Relaxed point defects in BaTiTeO6 (P-31c)

Each is one defect in a periodic cell, named by the atoms that it adds and removes. Nearby atoms may have rearranged, and its site needn't be the most stable one. Unless it was free, the lattice is the bulk crystal's, which may come from another functional.

One O vacancy (Ba8O47Te8Ti8), loosely relaxed in r2SCAN:
71
Lattice="10.4659 0 0 5.233 9.0637 0 0 0 11.4912" pbc="T T T"
Ba 7.801 4.694 0.021
Ba 10.55 8.908 0.007
O 4.261 1.88 1.493
O 4.74 4.635 1.645
O 7.366 0.074 1.732
O 6.963 2.803 1.712
O 12.014 2.803 1.665
O 11.979 6.445 1.699
O 9.501 1.742 1.794
O 9.851 4.661 1.799
O 4.278 7.349 1.831
O 6.837 6.445 1.915
O 9.375 7.378 2.008
Ti 5.241 2.988 2.628
Te 2.578 1.437 2.697
Te 7.904 1.558 2.839
Ti 10.54 3.064 2.866
Te 5.221 6.038 2.883
Te 10.507 6.081 2.879
Ti 13.093 7.61 2.895
Ti 7.907 7.383 3.357
O 6.283 1.763 3.842
O 3.648 2.588 3.784
O 8.868 2.793 3.944
O 5.729 4.51 3.908
O 11.205 4.618 3.884
O 14.056 6.229 3.898
O 8.421 0.065 3.974
O 11.558 1.897 3.975
O 11.464 7.336 3.97
O 8.989 6.126 4.166
O 6.154 7.178 4.159
O 8.273 8.943 4.195
Ba 5.284 0.116 5.735
Ba 10.513 0.132 5.748
Ba 2.694 4.348 5.677
Ba 7.681 4.379 5.777
O 4.133 1.819 7.501
O 9.383 1.794 7.542
O 6.717 2.646 7.505
O 11.934 2.742 7.51
O 4.727 4.5 7.482
O 9.815 4.512 7.518
O 12.147 6.25 7.489
O 4.259 7.318 7.522
O 12.529 8.986 7.526
O 6.935 6.307 7.564
O 9.463 7.386 7.552
O 7.243 9.026 7.582
Ti 10.491 6.044 8.534
Ti 2.539 1.529 8.646
Te 5.18 2.995 8.613
Te 10.382 3.032 8.623
Ti 5.297 6.024 8.597
Te 13.13 7.505 8.582
Ti 7.791 1.472 8.67
Te 7.89 7.575 8.661
O 6.137 1.724 9.706
O 11.383 1.795 9.721
O 3.59 2.836 9.675
O 8.809 2.79 9.723
O 5.813 4.457 9.688
O 10.997 4.501 9.686
O 3.679 6.308 9.696
O 8.932 6.379 9.741
O 11.583 7.232 9.684
O 13.64 9.001 9.724
O 3.163 0.017 9.764
O 6.335 7.257 9.765
Ba 13.043 4.583 11.471
Ba 15.623 9.053 11.465

One O vacancy (Ba8O47Te8Ti8, charge +1, atomic moments summing to 0.8 μB), loosely relaxed in r2SCAN:
71
Lattice="10.4659 0 0 5.233 9.0637 0 0 0 11.4912" pbc="T T T"
O 4.211 1.848 1.644
O 11.976 2.656 1.657
O 6.906 2.793 1.748
O 4.723 4.66 1.696
O 12.045 6.343 1.721
O 7.265 0.056 1.782
O 9.429 1.701 1.82
O 9.888 4.557 1.79
O 6.852 6.442 1.849
O 4.281 7.397 1.82
O 9.417 7.248 1.895
Ti 5.264 3.078 2.738
Te 2.637 1.561 2.836
Te 7.839 1.533 2.874
Ti 10.471 2.991 2.898
Te 10.542 5.999 2.851
Te 5.237 6.106 2.868
Ti 13.082 7.594 2.874
Ti 7.957 7.336 3.213
O 6.253 1.823 3.92
O 3.634 2.765 3.887
O 11.186 4.534 3.892
O 5.808 4.598 3.906
O 3.653 6.301 3.936
O 8.438 9.022 3.899
O 8.335 0.05 4.01
O 1.09 1.827 4.012
O 8.85 2.753 3.973
O 11.458 7.259 3.96
O 8.978 6.115 4.104
O 6.228 7.291 4.058
Ba 5.357 0.043 5.774
Ba 10.395 0.066 5.79
Ba 7.726 4.403 5.825
Ba 2.667 4.522 5.762
O 4.198 1.767 7.523
O 6.773 2.661 7.536
O 11.993 2.798 7.528
O 4.738 4.465 7.499
O 9.844 4.535 7.535
O 12.09 6.327 7.49
O 4.221 7.261 7.518
O 9.419 7.386 7.543
O 12.593 9.016 7.526
O 9.438 1.822 7.557
O 6.894 6.31 7.559
O 7.22 9.042 7.558
Ti 2.57 1.53 8.608
Te 5.22 2.975 8.628
Te 10.432 3.064 8.635
Ti 5.271 6.002 8.625
Ti 10.461 6.082 8.575
Te 13.12 7.518 8.606
Te 7.846 7.582 8.647
Ti 7.851 1.485 8.69
O 6.201 1.732 9.731
O 11.442 1.844 9.733
O 3.643 2.783 9.697
O 5.812 4.454 9.713
O 11.008 4.547 9.707
O 3.631 6.272 9.695
O 8.888 6.388 9.738
O 6.288 7.272 9.749
O 11.554 7.293 9.691
O 13.68 8.995 9.734
O 3.124 0.008 9.758
O 8.873 2.786 9.75
Ba 10.442 0.052 11.444
Ba 13.064 4.502 11.454
Ba 7.837 4.641 11.486
Ba 10.505 8.962 11.468

One O vacancy (Ba16O95Te16Ti16, charge +2), relaxed in r2SCAN:
143
Lattice="13.0824 -4.5319 0 2.6165 13.5956 0 7.8494 4.5319 11.4912" pbc="T T T"
O 1.534 2.47 1.673
O 6.812 6.301 1.732
O 9.498 7.202 1.73
O 7.342 9.068 1.722
O 9.466 10.845 1.709
O 12.04 -2.835 1.827
O 9.502 -1.768 1.787
O 12.546 -0.015 1.787
O 7.315 0.051 1.772
O 9.468 1.725 1.8
O 14.694 1.754 1.759
O 4.147 1.864 1.792
O 12.122 2.698 1.764
O 6.925 2.768 1.77
O 9.958 4.502 1.765
O 4.647 4.584 1.795
O 15.137 4.574 1.754
O 12.074 6.265 1.767
O 4.256 7.303 1.765
O 14.737 7.318 1.787
O 12.5 9.08 1.77
O 4.209 10.843 1.77
O 6.831 11.742 1.781
Ti 5.377 3.092 2.824
Te 10.5 5.994 2.849
Te 5.264 6.08 2.849
Ti 7.906 7.507 2.838
Te 7.938 10.52 2.803
Ti 13.009 -1.509 2.906
Te 7.907 1.501 2.885
Te 13.141 1.5 2.862
Ti 10.525 2.987 2.889
Ti 15.728 3.033 2.856
Te 15.673 6.043 2.859
Ti 13.068 7.544 2.868
Te 13.056 10.551 2.872
Ti 10.49 12.099 2.852
Te 2.682 1.807 3
Ti 5.298 11.807 2.99
O 5.605 13.627 3.462
O 13.769 0.011 3.903
O 6.317 1.763 3.935
O 5.905 4.589 3.906
O 16.295 4.583 3.938
O 8.924 6.242 3.929
O 11.468 7.25 3.946
O 6.284 7.296 3.932
O 16.704 7.274 3.949
O 8.526 9.065 3.891
O 8.824 11.806 3.905
O 8.411 0.007 3.989
O 11.587 1.716 3.972
O 8.902 2.713 3.99
O 14.131 2.735 3.961
O 11.081 4.532 3.962
O 3.719 6.319 3.967
O 14.128 6.286 3.96
O 13.618 9.092 3.981
O 6.332 10.683 3.995
O 11.496 10.819 3.956
O 14.072 11.814 3.968
O 3.763 2.807 4.121
O 16.836 10.983 4.089
Ba 10.445 0.035 5.791
Ba 15.696 0.12 5.814
Ba 18.288 4.411 5.8
Ba 7.898 4.527 5.772
Ba 13.102 4.515 5.775
Ba 10.505 9.027 5.765
Ba 15.637 9.06 5.768
Ba 7.966 13.601 5.761
O 17.761 9.032 7.45
O 17.781 -0.045 7.503
O 14.678 1.817 7.542
O 6.825 2.747 7.51
O 17.247 2.717 7.523
O 15.171 4.49 7.521
O 6.856 6.319 7.526
O 12.097 6.312 7.54
O 17.338 6.31 7.489
O 9.429 7.298 7.542
O 14.667 7.283 7.515
O 7.287 9.022 7.517
O 12.558 9.019 7.514
O 19.958 10.833 7.473
O 9.479 10.852 7.492
O 14.707 10.867 7.495
O 6.822 11.847 7.476
O 12.05 11.82 7.517
O 17.271 11.858 7.481
O 9.93 13.559 7.512
O 15.131 13.587 7.518
O 9.482 1.808 7.56
O 12.032 2.796 7.563
O 9.907 4.514 7.569
Ti 18.321 10.577 8.546
Ti 13.076 1.519 8.636
Ti 18.32 1.491 8.618
Te 15.703 3.017 8.644
Ti 15.727 6.038 8.604
Ti 10.483 6.052 8.641
Te 13.109 7.543 8.623
Te 7.856 7.55 8.623
Te 18.332 7.561 8.564
Ti 7.858 10.576 8.583
Ti 13.105 10.562 8.614
Te 10.483 12.066 8.604
Te 15.71 12.094 8.588
Te 20.948 12.057 8.583
Ti 10.487 15.095 8.639
Te 10.472 3.039 8.665
O 18.878 -0.057 9.701
O 16.706 1.775 9.72
O 19.374 2.743 9.722
O 14.141 2.773 9.74
O 16.284 4.499 9.722
O 8.859 6.336 9.737
O 14.108 6.309 9.709
O 19.332 6.343 9.673
O 11.547 7.306 9.728
O 16.773 7.308 9.672
O 8.406 9.042 9.709
O 13.685 9.026 9.708
O 18.881 9.045 9.655
O 11.475 10.827 9.696
O 16.721 10.859 9.663
O 8.915 11.821 9.69
O 14.155 11.822 9.696
O 19.374 11.819 9.656
O 11.048 13.545 9.704
O 16.265 13.564 9.704
O 8.857 15.374 9.706
O 14.091 15.4 9.749
O 11.03 4.515 9.776
O 11.515 16.37 9.752
Ba 20.818 0.029 11.408
Ba 20.91 9.025 11.443
Ba 10.463 9.061 11.444
Ba 15.783 9.101 11.441
Ba 18.323 13.536 11.44
Ba 13.113 13.561 11.443
Ba 13.166 4.533 11.475
Ba 18.348 4.561 11.453

One O vacancy (Ba8O47Te8Ti8, charge +2), loosely relaxed in HSE06:
71
Lattice="10.4659 0 0 5.233 9.0637 0 0 0 11.4912" pbc="T T T"
O 1.541 2.447 1.684
O 12.068 6.276 1.731
O 7.255 0.023 1.799
O 4.158 1.897 1.791
O 6.926 2.758 1.79
O 9.908 4.48 1.794
O 4.697 4.613 1.751
O 6.818 6.373 1.763
O 9.442 7.166 1.785
O 4.257 7.35 1.788
O 9.439 1.659 1.857
Ti 5.375 3.113 2.816
Te 10.541 5.977 2.818
Te 5.217 6.094 2.846
Te 7.851 1.467 2.897
Ti 10.412 2.979 2.918
Ti 13.076 7.55 2.864
Te 2.7 1.809 2.996
Ti 7.919 7.277 3.006
O 3.015 0.034 3.425
O 11.164 4.522 3.873
O 5.906 4.626 3.877
O 3.665 6.284 3.933
O 11.437 7.248 3.922
O 6.242 7.301 3.948
O 6.293 1.791 3.954
O 8.871 2.714 3.983
O 8.946 6.147 3.996
O 13.602 9.06 4.003
O 1.163 1.908 4.09
O 3.754 2.856 4.084
Ba 10.403 0.011 5.819
Ba 13.057 4.621 5.848
Ba 10.57 9.061 5.823
Ba 7.796 4.459 5.857
O 4.23 1.763 7.546
O 9.453 1.821 7.544
O 6.781 2.73 7.546
O 12.024 2.792 7.544
O 4.685 4.482 7.526
O 9.888 4.522 7.541
O 6.835 6.329 7.539
O 12.033 6.376 7.519
O 9.387 7.337 7.538
O 14.62 7.27 7.523
O 7.254 9.047 7.531
O 12.546 9.045 7.537
Ti 2.597 1.517 8.611
Ti 7.849 1.521 8.649
Te 5.219 3.004 8.632
Te 10.46 3.046 8.63
Ti 5.223 6.029 8.622
Ti 10.433 6.069 8.626
Te 7.819 7.573 8.624
Te 13.069 7.55 8.625
O 6.23 1.793 9.732
O 11.458 1.822 9.72
O 3.659 2.759 9.711
O 8.901 2.771 9.729
O 5.776 4.494 9.713
O 11.007 4.532 9.716
O 14.059 6.312 9.704
O 8.832 6.353 9.711
O 6.254 7.302 9.71
O 11.506 7.315 9.712
O 8.356 9.045 9.737
O 13.634 9.028 9.721
Ba 10.387 0.036 11.386
Ba 2.621 4.501 11.416
Ba 7.854 4.565 11.425
Ba 10.488 9.051 11.448

One O vacancy (Ba8O47Te8Ti8, charge +1, atomic moments summing to 0.8 μB), relaxed in HSE06:
71
Lattice="10.4659 0 0 5.233 9.0637 0 0 0 11.4912" pbc="T T T"
O 4.211 1.846 1.669
O 11.983 2.681 1.679
O 4.723 4.648 1.714
O 12.046 6.343 1.73
O 7.278 0.052 1.785
O 9.433 1.707 1.825
O 6.902 2.782 1.758
O 9.888 4.562 1.803
O 4.283 7.383 1.826
O 6.848 6.431 1.855
O 9.424 7.245 1.898
Ti 5.269 3.069 2.749
Te 7.844 1.528 2.872
Te 2.636 1.594 2.851
Ti 10.465 3 2.903
Te 10.543 6.006 2.851
Te 5.236 6.094 2.872
Ti 13.086 7.591 2.874
Ti 7.957 7.319 3.2
O 6.262 1.811 3.914
O 3.643 2.772 3.903
O 11.172 4.545 3.894
O 5.808 4.59 3.905
O 3.653 6.297 3.927
O 8.405 9.016 3.854
O 8.348 0.046 3.996
O 1.083 1.842 4.009
O 8.847 2.752 3.965
O 6.232 7.273 4.048
O 11.461 7.265 3.952
O 8.98 6.121 4.089
Ba 5.337 0.04 5.774
Ba 10.411 0.059 5.791
Ba 7.739 4.414 5.827
Ba 2.655 4.524 5.766
O 4.202 1.775 7.529
O 6.769 2.674 7.533
O 11.996 2.786 7.537
O 4.734 4.476 7.505
O 9.854 4.526 7.544
O 12.087 6.322 7.504
O 4.216 7.271 7.528
O 12.58 9.017 7.528
O 9.442 1.818 7.558
O 6.892 6.315 7.571
O 9.421 7.372 7.559
O 7.237 9.039 7.568
Ti 2.579 1.528 8.614
Te 5.22 2.986 8.623
Te 10.438 3.054 8.634
Ti 5.268 6.013 8.624
Ti 10.462 6.071 8.584
Te 13.111 7.521 8.601
Ti 7.846 1.492 8.672
Te 7.851 7.579 8.653
O 6.205 1.745 9.715
O 11.444 1.832 9.725
O 3.647 2.787 9.688
O 8.874 2.78 9.732
O 5.811 4.464 9.701
O 11.009 4.533 9.703
O 3.631 6.288 9.689
O 8.888 6.383 9.737
O 6.29 7.277 9.743
O 11.551 7.291 9.689
O 13.662 9.004 9.716
O 3.129 0.004 9.755
Ba 10.395 0.046 11.418
Ba 2.605 4.512 11.448
Ba 7.842 4.625 11.484
Ba 10.513 8.98 11.468

One O vacancy (Ba8O47Te8Ti8), loosely relaxed in HSE06:
71
Lattice="10.4659 0 0 5.233 9.0637 0 0 0 11.4912" pbc="T T T"
Ba 7.804 4.673 0.026
Ba 10.553 8.941 0.01
O 4.262 1.9 1.515
O 7.365 0.065 1.742
O 6.956 2.79 1.72
O 12.013 2.823 1.687
O 4.738 4.634 1.667
O 11.987 6.436 1.714
O 9.493 1.741 1.796
O 9.852 4.659 1.808
O 4.281 7.345 1.839
O 6.834 6.441 1.916
O 9.389 7.368 2.005
Ti 5.244 2.988 2.64
Te 2.58 1.488 2.716
Te 7.899 1.551 2.839
Ti 10.527 3.062 2.869
Te 5.227 6.038 2.886
Te 10.51 6.078 2.878
Ti 13.098 7.604 2.896
Ti 7.919 7.361 3.349
O 6.28 1.753 3.835
O 3.653 2.609 3.806
O 8.856 2.785 3.939
O 5.734 4.513 3.907
O 11.191 4.612 3.884
O 3.599 6.231 3.892
O 8.422 0.06 3.963
O 11.545 1.904 3.97
O 11.471 7.324 3.967
O 6.163 7.173 4.143
O 8.997 6.121 4.154
O 8.26 8.919 4.153
Ba 5.257 0.094 5.725
Ba 10.525 0.115 5.74
Ba 2.681 4.379 5.683
Ba 7.699 4.393 5.772
O 4.146 1.818 7.51
O 9.399 1.794 7.543
O 6.725 2.663 7.506
O 11.95 2.737 7.522
O 4.721 4.503 7.49
O 9.832 4.507 7.529
O 12.131 6.261 7.499
O 4.243 7.318 7.527
O 12.522 8.993 7.526
O 6.923 6.311 7.574
O 9.453 7.368 7.564
O 7.253 9.026 7.591
Ti 10.487 6.041 8.548
Ti 2.554 1.524 8.649
Te 5.187 3.002 8.61
Te 10.398 3.028 8.623
Ti 5.286 6.031 8.594
Te 13.116 7.511 8.578
Ti 7.799 1.48 8.652
Te 7.885 7.57 8.665
O 6.154 1.739 9.69
O 11.395 1.79 9.715
O 3.605 2.827 9.671
O 8.826 2.781 9.709
O 5.808 4.467 9.677
O 11.004 4.497 9.682
O 3.667 6.316 9.683
O 8.921 6.372 9.739
O 11.573 7.242 9.68
O 13.628 9.007 9.704
O 3.166 0.007 9.758
O 6.325 7.264 9.754
Ba 15.569 9.05 11.437
Ba 13.058 4.581 11.47
